Relaxed surfaces of GeNbSb (P4/nmm)

Miller indices refer to the conventional cell with roughly a = 3.7 Å, c = 8.2 Å. A slab's termination, or an adsorbate's site, needn't be the most stable one. Unless it was free, the lattice is the bulk crystal's, which may come from another functional.

A (001) slab (4 Ge, 4 Nb and 4 Sb atoms), relaxed in r2SCAN:
12
Lattice="3.7313 0 0 0 3.7313 0 0 0 29.3989" pbc="T T F"
Sb 2.798 2.798 7.351
Nb 0.933 0.933 8.576
Ge 2.798 0.933 10.575
Ge 0.933 2.798 10.575
Nb 2.798 2.798 12.604
Sb 0.933 0.933 13.773
Sb 2.798 2.798 15.626
Nb 0.933 0.933 16.795
Ge 2.798 0.933 18.824
Ge 0.933 2.798 18.824
Nb 2.798 2.798 20.823
Sb 0.933 0.933 22.048

A (101) slab (10 Ge, 10 Nb and 10 Sb atoms), relaxed in r2SCAN:
30
Lattice="3.7313 0 0 0 9.0483 0 0 0 30.8466" pbc="T T F"
Sb 2.798 1.816 7.404
Ge 2.798 7.04 7.733
Nb 0.933 8.957 8.669
Nb 2.798 4.484 8.76
Ge 0.933 6.346 9.405
Sb 0.933 2.64 9.814
Sb 2.798 0.19 10.79
Ge 2.798 5.581 11.171
Nb 0.933 7.416 12.035
Nb 2.798 2.961 12.054
Ge 0.933 4.805 12.859
Sb 0.933 1.132 13.254
Sb 2.798 7.729 14.194
Ge 2.798 4.045 14.571
Nb 2.798 1.437 15.442
Nb 0.933 5.889 15.404
Ge 0.933 3.281 16.276
Sb 0.933 8.646 16.653
Sb 2.798 6.194 17.592
Ge 2.798 2.521 17.987
Nb 0.933 4.365 18.792
Nb 2.798 8.958 18.812
Ge 0.933 1.745 19.675
Sb 0.933 7.136 20.057
Sb 2.798 4.686 21.033
Ge 2.798 0.98 21.441
Nb 0.933 2.842 22.087
Nb 2.798 7.417 22.178
Ge 0.933 0.286 23.113
Sb 0.933 5.51 23.442

A (111) slab (10 Ge, 10 Nb and 10 Sb atoms), relaxed in r2SCAN:
30
Lattice="5.2768 0 0 2.6384 8.6551 0 0 0 26.1104" pbc="T T F"
Nb 5.277 1.407 7.641
Sb 2.638 2.421 7.57
Ge 3.968 7.801 7.95
Ge 6.585 7.801 7.95
Sb 5.277 4.451 8.239
Nb 2.638 5.449 8.732
Nb 2.638 0.694 9.954
Sb 5.277 1.839 10.305
Ge 3.948 7.033 10.501
Ge 6.605 7.033 10.501
Sb 2.638 3.552 10.798
Nb 5.277 4.694 11.174
Nb 2.638 8.558 12.444
Sb 2.638 1.026 12.763
Ge 3.961 6.242 13.055
Ge 6.593 6.242 13.055
Sb 5.277 2.803 13.347
Nb 2.638 3.926 13.666
Nb 5.277 7.79 14.937
Sb 5.277 0.278 15.312
Ge 3.948 5.451 15.609
Ge 6.605 5.451 15.609
Sb 2.638 1.991 15.805
Nb 5.277 3.136 16.156
Nb 2.638 7.035 17.378
Sb 5.277 8.033 17.871
Ge 3.968 4.683 18.16
Ge 6.585 4.683 18.16
Sb 5.277 1.408 18.54
Nb 2.638 2.423 18.47

A (112) slab (10 Ge, 10 Nb and 10 Sb atoms), relaxed in r2SCAN:
30
Lattice="5.2768 0 0 0 9.7874 0 0 0 24.8837" pbc="T T F"
Sb 0 3.655 7.415
Ge 1.317 6.9 7.973
Ge 3.96 6.9 7.973
Sb 0 0.475 8.243
Nb 2.638 4.5 8.162
Nb 2.638 9.168 8.174
Sb 2.638 2.031 9.486
Nb 0 3.077 10.221
Ge 1.325 5.536 10.249
Ge 3.952 5.536 10.249
Nb 0 7.908 10.258
Sb 2.638 8.891 10.875
Sb 0 0.675 11.75
Nb 2.638 1.692 12.401
Ge 1.315 4.098 12.442
Ge 3.962 4.098 12.442
Nb 2.638 6.503 12.482
Sb 0 7.521 13.134
Sb 2.638 9.092 14.009
Nb 0 0.288 14.626
Ge 1.325 2.66 14.635
Ge 3.952 2.66 14.635
Nb 0 5.118 14.663
Sb 2.638 6.164 15.398
Sb 0 7.72 16.641
Nb 2.638 3.696 16.722
Nb 2.638 8.815 16.709
Ge 1.317 1.296 16.911
Ge 3.96 1.296 16.911
Sb 0 4.54 17.469

A (223) slab (18 Ge, 18 Nb and 18 Sb atoms), relaxed in r2SCAN:
54
Lattice="5.2768 0 0 2.6384 18.2879 0 0 0 24.9208" pbc="T T F"
Sb 5.277 13.844 7.516
Nb 5.277 1.114 7.636
Sb 2.638 2.135 7.732
Ge 3.96 17.127 7.708
Ge 6.593 17.127 7.708
Nb 2.638 14.764 8.165
Sb 5.277 4.043 8.631
Sb 5.277 10.733 8.697
Ge 1.314 7.372 8.804
Ge 3.963 7.372 8.804
Nb 2.638 9.648 8.773
Nb 2.638 4.943 9.274
Sb 2.638 12.454 9.759
Nb 2.638 0.091 9.885
Ge 3.948 16.029 10.12
Ge 6.606 16.029 10.12
Sb 5.277 1.173 10.337
Nb 5.277 13.587 10.361
Nb 5.277 8.656 10.965
Sb 2.638 2.805 11.083
Ge 1.326 6.287 11.249
Ge 3.951 6.287 11.249
Sb 2.638 9.711 11.481
Nb 5.277 3.893 11.562
Sb 5.277 11.379 12.155
Nb 2.638 17.259 12.229
Ge 3.964 14.862 12.46
Ge 6.59 14.862 12.46
Nb 2.638 12.465 12.692
Sb 2.638 0.057 12.766
Sb 5.277 1.726 13.44
Nb 2.638 7.543 13.359
Ge 1.313 5.15 13.671
Ge 3.964 5.15 13.671
Sb 5.277 8.632 13.838
Nb 2.638 2.78 13.956
Sb 2.638 10.263 14.584
Nb 5.277 16.137 14.56
Ge 3.948 13.695 14.801
Ge 6.606 13.695 14.801
Nb 5.277 11.346 15.036
Sb 2.638 17.27 15.162
Nb 5.277 6.494 15.647
Nb 5.277 1.788 16.147
Ge 1.324 4.064 16.117
Ge 3.953 4.064 16.117
Sb 2.638 0.704 16.223
Sb 2.638 7.394 16.29
Nb 2.638 14.96 16.756
Sb 5.277 9.301 17.189
Ge 3.96 12.598 17.213
Ge 6.593 12.598 17.213
Nb 2.638 10.323 17.285
Sb 5.277 15.88 17.405

A (105) slab (14 Ge, 14 Nb and 14 Sb atoms), relaxed in r2SCAN:
42
Lattice="3.7313 0 0 0 20.3962 0 0 0 27.3978" pbc="T T F"
Sb 0.933 1.07 7.52
Nb 2.798 3.084 7.979
Ge 2.798 5.664 8.742
Sb 0.933 18.105 8.945
Nb 2.798 20.247 9.384
Ge 0.933 4.1 9.633
Sb 0.933 14.813 10.328
Ge 2.798 2.37 10.476
Nb 0.933 6.592 10.637
Sb 2.798 8.832 10.692
Nb 2.798 16.961 10.822
Ge 0.933 0.695 11.23
Sb 0.933 11.412 11.686
Ge 2.798 19.424 11.99
Nb 2.798 13.586 12.168
Nb 0.933 3.228 12.282
Sb 2.798 5.436 12.447
Ge 0.933 17.738 12.684
Sb 0.933 7.965 13.218
Ge 2.798 16.043 13.385
Nb 2.798 10.151 13.539
Nb 0.933 20.24 13.858
Ge 0.933 14.348 14.013
Sb 2.798 2.029 14.18
Ge 2.798 12.653 14.714
Sb 0.933 4.559 14.95
Nb 2.798 6.767 15.116
Nb 0.933 16.805 15.23
Ge 0.933 10.966 15.408
Sb 2.798 18.978 15.712
Ge 2.798 9.299 16.168
Nb 0.933 13.43 16.576
Sb 0.933 1.163 16.706
Nb 2.798 3.402 16.761
Ge 0.933 7.625 16.922
Sb 2.798 15.578 17.07
Ge 2.798 5.894 17.764
Nb 0.933 10.143 18.014
Sb 2.798 12.285 18.453
Ge 0.933 4.33 18.655
Nb 0.933 6.91 19.419
Sb 2.798 8.925 19.877

A (313) slab (20 Ge, 20 Nb and 20 Sb atoms), relaxed in r2SCAN:
60
Lattice="9.0483 0 0 -1.5387 11.6985 0 0 0 26.3587" pbc="T T F"
Sb 0.277 10.218 7.425
Ge 5.508 10.223 7.832
Nb 8.901 0.41 8.245
Sb 0.276 6.644 8.491
Ge 6.332 0.837 8.748
Nb 2.942 10.487 8.715
Ge 5.49 6.7 8.816
Sb 2.732 0.95 9.176
Nb 7.424 8.724 9.207
Sb 0.092 3.021 9.366
Ge 5.559 3.145 9.78
Nb 2.942 7.004 9.782
Ge 4.821 8.936 9.938
Nb 7.377 5.173 10.202
Sb 1.093 9.069 10.289
Sb -1.302 11.118 10.735
Nb 2.927 3.329 10.765
Ge 4.775 5.372 10.937
Ge 4.076 11.256 11.008
Nb 7.422 1.563 11.299
Sb 1.104 5.492 11.285
Sb 7.717 7.561 11.755
Nb 1.432 11.49 11.86
Ge 4.818 1.837 12.051
Ge 4.055 7.674 12.118
Sb 1.111 1.927 12.431
Nb 5.895 9.698 12.41
Sb 7.701 4.003 12.766
Nb 1.444 7.918 12.926
Ge 4.031 4.095 13.159
Ge 3.295 9.96 13.2
Nb 5.882 6.137 13.432
Sb -0.375 10.051 13.592
Sb 7.754 0.429 13.927
Nb 1.431 4.356 13.949
Ge 3.271 6.381 14.24
Ge 4.047 0.52 14.307
Nb 5.894 2.564 14.498
Sb -0.391 6.494 14.603
Nb 1.442 0.793 15.06
Sb 6.222 8.562 15.074
Ge 3.25 2.798 15.351
Ge 2.551 8.682 15.422
Sb 8.628 2.937 15.624
Nb 4.399 10.725 15.593
Sb 6.233 4.986 16.07
Nb -0.051 8.881 16.157
Ge 2.505 5.118 16.42
Nb 4.384 7.05 16.577
Ge 1.767 10.909 16.579
Sb 7.234 11.034 16.993
Sb 6.132 1.406 17.183
Nb -0.097 5.33 17.151
Ge 1.836 7.354 17.543
Ge 2.533 1.519 17.611
Nb 4.385 3.567 17.644
Sb 7.05 7.41 17.868
Nb -0.037 1.946 18.114
Ge 1.818 3.832 18.527
Sb 7.049 3.837 18.934

A (225) slab (20 Ge, 20 Nb and 20 Sb atoms), relaxed in r2SCAN:
60
Lattice="5.2768 0 0 2.6384 21.1146 0 0 0 25.9737" pbc="T T F"
Sb 5.277 3.726 7.386
Nb 2.638 3.978 8.281
Ge 1.298 6.467 8.298
Ge 3.979 6.467 8.298
Sb 5.277 12.977 8.502
Nb 2.638 8.657 8.771
Sb 5.277 9.754 8.995
Sb 2.638 1.423 9.326
Nb 2.638 13.721 9.346
Ge 3.97 16.106 9.434
Ge 6.583 16.106 9.434
Nb 2.638 18.316 9.871
Sb 5.277 19.309 9.977
Nb 5.277 2.456 10.104
Ge 1.33 4.849 10.434
Ge 3.946 4.849 10.434
Sb 2.638 11.134 10.374
Nb 5.277 7.19 10.7
Nb 5.277 12.101 11.232
Sb 2.638 20.919 11.298
Sb 2.638 8.087 11.42
Ge 3.944 14.526 11.544
Ge 6.609 14.526 11.544
Nb 5.277 16.874 11.803
Nb 2.638 0.746 12.1
Ge 1.315 3.152 12.428
Ge 3.962 3.152 12.428
Sb 5.277 9.543 12.475
Sb 2.638 17.797 12.56
Nb 2.638 5.54 12.747
Nb 2.638 10.472 13.227
Sb 5.277 19.33 13.414
Sb 5.277 6.469 13.499
Ge 3.962 12.86 13.545
Ge 6.592 12.86 13.545
Nb 2.638 15.266 13.874
Nb 2.638 20.253 14.171
Ge 1.333 1.486 14.429
Ge 3.944 1.486 14.429
Sb 2.638 7.925 14.554
Nb 5.277 3.911 14.742
Sb 5.277 16.208 14.676
Nb 5.277 8.822 15.274
Ge 3.946 11.163 15.54
Ge 6.607 11.163 15.54
Sb 2.638 4.878 15.6
Nb 5.277 13.556 15.87
Sb 2.638 17.818 15.996
Nb 5.277 18.811 16.103
Ge 3.945 21.021 16.539
Ge 6.609 21.021 16.539
Nb 2.638 2.291 16.628
Sb 2.638 14.589 16.647
Sb 5.277 6.258 16.979
Nb 2.638 7.355 17.203
Sb 5.277 3.035 17.472
Ge 1.298 9.545 17.676
Ge 3.979 9.545 17.676
Nb 2.638 12.034 17.693
Sb 5.277 12.286 18.588

A (302) slab (18 Ge, 18 Nb and 18 Sb atoms), relaxed in r2SCAN:
54
Lattice="3.7313 0 0 0 25.8309 0 0 0 26.6313" pbc="T T F"
Sb 2.798 2.264 7.463
Ge 2.798 24.368 8.274
Nb 2.798 5.045 8.505
Sb 2.798 19.208 8.575
Ge 0.933 6.932 8.803
Nb 0.933 0.546 8.947
Ge 2.798 15.454 9.375
Nb 2.798 21.991 9.61
Sb 0.933 3.382 9.739
Sb 2.798 10.236 9.704
Ge 0.933 23.911 10.033
Nb 0.933 17.469 10.062
Ge 2.798 6.56 10.611
Nb 2.798 13.067 10.721
Sb 0.933 20.299 10.881
Sb 2.798 1.125 11.032
Ge 0.933 14.989 11.128
Nb 0.933 8.515 11.178
Nb 2.798 4.05 11.878
Ge 2.798 23.396 11.886
Sb 0.933 11.362 11.975
Sb 2.798 18.026 12.144
Ge 0.933 5.997 12.407
Nb 0.933 25.321 12.485
Ge 2.798 14.468 12.987
Nb 2.798 20.916 13.038
Sb 0.933 2.392 13.341
Sb 2.798 9.079 13.29
Nb 0.933 16.386 13.594
Ge 0.933 22.835 13.644
Nb 2.798 11.982 14.146
Ge 2.798 5.475 14.224
Sb 0.933 19.277 14.488
Sb 2.798 0.109 14.656
Ge 0.933 13.906 14.746
Nb 0.933 7.422 14.754
Nb 2.798 2.957 15.453
Ge 2.798 22.313 15.504
Sb 0.933 10.347 15.599
Sb 2.798 17.003 15.75
Nb 0.933 24.236 15.91
Ge 0.933 4.912 16.02
Ge 2.798 13.391 16.599
Nb 2.798 19.833 16.569
Sb 0.933 1.236 16.927
Sb 2.798 8.09 16.892
Nb 0.933 15.312 17.021
Ge 0.933 21.849 17.256
Nb 2.798 10.925 17.684
Ge 2.798 4.539 17.828
Nb 0.933 6.427 18.127
Sb 0.933 18.094 18.057
Ge 0.933 12.934 18.357
Sb 0.933 9.207 19.168

A (304) slab (20 Ge, 20 Nb and 20 Sb atoms), relaxed in r2SCAN:
60
Lattice="3.7313 0 0 0 28.8843 0 0 0 25.9609" pbc="T T F"
Sb 2.798 3.322 7.51
Ge 2.798 28.397 7.455
Nb 2.798 25.833 8.2
Ge 2.798 8.408 8.419
Sb 2.798 12.243 8.494
Nb 0.933 1.323 8.557
Sb 0.933 23.83 8.832
Ge 0.933 27.557 9.047
Nb 2.798 5.786 9.164
Ge 2.798 17.354 9.406
Sb 2.798 21.078 9.397
Nb 0.933 10.213 9.543
Sb 0.933 3.848 10.02
Ge 0.933 7.555 10.02
Nb 2.798 14.717 10.139
Nb 0.933 19.149 10.548
Sb 2.798 1.31 10.723
Ge 2.798 26.536 10.688
Sb 0.933 12.775 10.988
Ge 0.933 16.493 11.001
Nb 2.798 23.776 11.081
Ge 2.798 6.596 11.704
Sb 2.798 10.257 11.698
Nb 0.933 28.238 11.761
Sb 0.933 21.753 11.949
Ge 0.933 25.516 12.205
Nb 2.798 3.905 12.253
Nb 0.933 8.322 12.731
Ge 2.798 15.537 12.68
Sb 2.798 19.216 12.685
Nb 2.798 12.851 13.23
Sb 0.933 1.956 13.275
Ge 0.933 5.635 13.281
Nb 0.933 17.268 13.708
Ge 2.798 24.541 13.756
Sb 2.798 28.304 14.012
Nb 2.798 21.819 14.199
Sb 0.933 10.915 14.263
Ge 0.933 14.576 14.256
Nb 0.933 26.281 14.88
Ge 2.798 4.679 14.96
Sb 2.798 8.397 14.973
Sb 0.933 19.863 15.238
Ge 0.933 23.521 15.273
Nb 2.798 2.024 15.413
Nb 0.933 6.456 15.822
Ge 2.798 13.617 15.94
Sb 2.798 17.324 15.94
Nb 2.798 10.959 16.418
Sb 0.933 0.094 16.563
Ge 0.933 3.818 16.555
Nb 0.933 15.386 16.797
Ge 2.798 22.5 16.914
Sb 2.798 26.226 17.128
Nb 2.798 19.85 17.404
Sb 0.933 8.93 17.467
Ge 0.933 12.764 17.542
Nb 0.933 24.223 17.761
Sb 0.933 17.851 18.451
Ge 0.933 21.659 18.506

A (104) slab (12 Ge, 12 Nb and 12 Sb atoms), relaxed in r2SCAN:
36
Lattice="3.7313 0 0 0 17.0501 0 0 0 26.6749" pbc="T T F"
Sb 0.933 1.579 7.474
Nb 2.798 3.618 7.778
Ge 2.798 6.254 8.349
Sb 0.933 15.4 9.17
Ge 0.933 4.76 9.349
Nb 2.798 0.521 9.433
Sb 2.798 9.555 10.04
Nb 0.933 7.321 10.16
Ge 2.798 3.11 10.33
Sb 0.933 12.188 10.841
Nb 2.798 14.388 11.133
Ge 0.933 1.5 11.205
Nb 0.933 4.105 12.061
Sb 2.798 6.316 12.057
Ge 2.798 16.943 12.094
Sb 0.933 8.896 12.628
Nb 2.798 11.095 12.786
Ge 0.933 15.314 12.907
Ge 2.798 13.692 13.767
Nb 0.933 0.861 13.889
Sb 2.798 3.06 14.047
Sb 0.933 5.64 14.618
Nb 2.798 7.851 14.613
Ge 0.933 12.063 14.581
Ge 2.798 10.456 15.47
Nb 0.933 14.618 15.542
Sb 2.798 16.818 15.834
Ge 0.933 8.846 16.345
Nb 2.798 4.634 16.515
Sb 0.933 2.4 16.634
Nb 0.933 11.435 17.242
Ge 2.798 7.196 17.325
Sb 2.798 13.606 17.505
Ge 0.933 5.702 18.326
Nb 0.933 8.338 18.897
Sb 2.798 10.377 19.201

A (221) slab (16 Ge, 16 Nb and 16 Sb atoms), relaxed in r2SCAN:
48
Lattice="5.2768 0 0 2.6384 16.6961 0 0 0 25.201" pbc="T T F"
Ge 6.602 16.161 7.646
Sb 2.631 10.854 7.788
Nb 5.266 9.9 8.009
Sb 5.19 13.039 8.127
Nb 2.544 13.973 8.558
Ge 1.329 7.721 8.652
Ge 3.951 7.722 8.656
Sb 5.34 2.403 8.986
Nb 2.712 1.311 9.109
Sb 2.659 4.438 9.314
Nb 5.293 5.517 9.713
Ge 3.95 15.859 9.771
Ge 6.586 15.811 10.123
Nb 2.627 9.519 10.421
Sb 5.263 10.677 10.596
Sb 2.618 12.45 10.857
Nb 5.254 13.613 11.027
Ge 1.307 7.315 11.288
Ge 3.97 7.314 11.287
Nb 5.298 0.965 11.591
Sb 2.656 2.137 11.741
Sb 5.292 3.92 12.014
Nb 2.649 5.091 12.201
Ge 3.956 15.464 12.488
Ge 6.597 15.427 12.713
Nb 5.267 9.104 13
Sb 2.624 10.274 13.187
Sb 5.259 12.058 13.46
Nb 2.617 13.23 13.61
Ge 1.331 6.88 13.913
Ge 3.945 6.88 13.914
Nb 2.661 0.581 14.174
Sb 5.297 1.745 14.344
Sb 2.652 3.518 14.605
Nb 5.288 4.675 14.78
Ge 3.967 15.08 15.078
Ge 6.604 15.032 15.43
Nb 2.623 8.677 15.488
Sb 5.256 9.756 15.887
Nb 5.203 12.884 16.092
Sb 2.575 11.792 16.215
Ge 1.309 6.474 16.549
Ge 3.964 6.473 16.545
Nb 0.095 0.222 16.643
Sb 2.725 1.156 17.074
Nb 2.649 4.294 17.192
Sb 5.284 3.34 17.413
Ge 3.952 14.73 17.555
